Relaxed crystal structures

VNi5Zn2 (I4/mmm), relaxed in r2SCAN:
{"group": "I4/mmm", "cell": {"a": 3.596, "c": 13.861}, "sites": [["V", "2a", 0, 0, 0], ["Ni", "2b", 0, 0, 0.5], ["Ni", "8g", 0, 0.5, 0.1207], ["Zn", "4e", 0, 0, 0.2528]]}

V6Ni16Si7B (Fm-3m), no spin, relaxed in r2SCAN:
{"group": "Fm-3m", "cell": {"a": 10.965}, "sites": [["V", "24e", 0.1948, 0, 0], ["Ni", "32f", 0.3828, 0.3828, 0.3828], ["Ni", "32f", 0.1662, 0.1662, 0.1662], ["Si", "4b", 0.5, 0.5, 0.5], ["Si", "24d", 0, 0.25, 0.25], ["B", "4a", 0, 0, 0]]}

Ta3V3Ni16Si7 (Fmm2), relaxed in r2SCAN:
{"group": "Fmm2", "cell": {"a": 11.094, "b": 11.031, "c": 11.063}, "sites": [["V", "8d", 0.2023, 0, 0], ["V", "4a", 0, 0, 0.1988], ["Ta", "8c", 0, 0.1967, 0.0021], ["Ta", "4a", 0, 0, 0.7996], ["Ni", "16e", 0.3827, 0.3829, 0.3833], ["Ni", "16e", 0.3832, 0.3831, 0.6174], ["Ni", "16e", 0.1677, 0.1682, 0.1674], ["Ni", "16e", 0.1669, 0.1665, 0.8326], ["Si", "4a", 0, 0, 0.4996], ["Si", "8b", 0.25, 0.25, -0.0005], ["Si", "8c", 0, 0.2463, 0.2513], ["Si", "8d", 0.2462, 0, 0.2492]]}

Ti3V3Ni16Si7 (Fmm2), relaxed in r2SCAN:
{"group": "Fmm2", "cell": {"a": 11.067, "b": 11.009, "c": 11.036}, "sites": [["V", "8d", 0.2028, 0, 0], ["V", "4a", 0, 0, 0.1973], ["Ti", "8c", 0, 0.1962, 0.0018], ["Ti", "4a", 0, 0, 0.7973], ["Ni", "16e", 0.3824, 0.3829, 0.3822], ["Ni", "16e", 0.3827, 0.3827, 0.617], ["Ni", "16e", 0.1676, 0.1683, 0.1664], ["Ni", "16e", 0.1658, 0.1662, 0.8326], ["Si", "4a", 0, 0, 0.4996], ["Si", "8b", 0.25, 0.25, -0.0013], ["Si", "8c", 0, 0.2473, 0.2501], ["Si", "8d", 0.2472, 0, 0.2488]]}
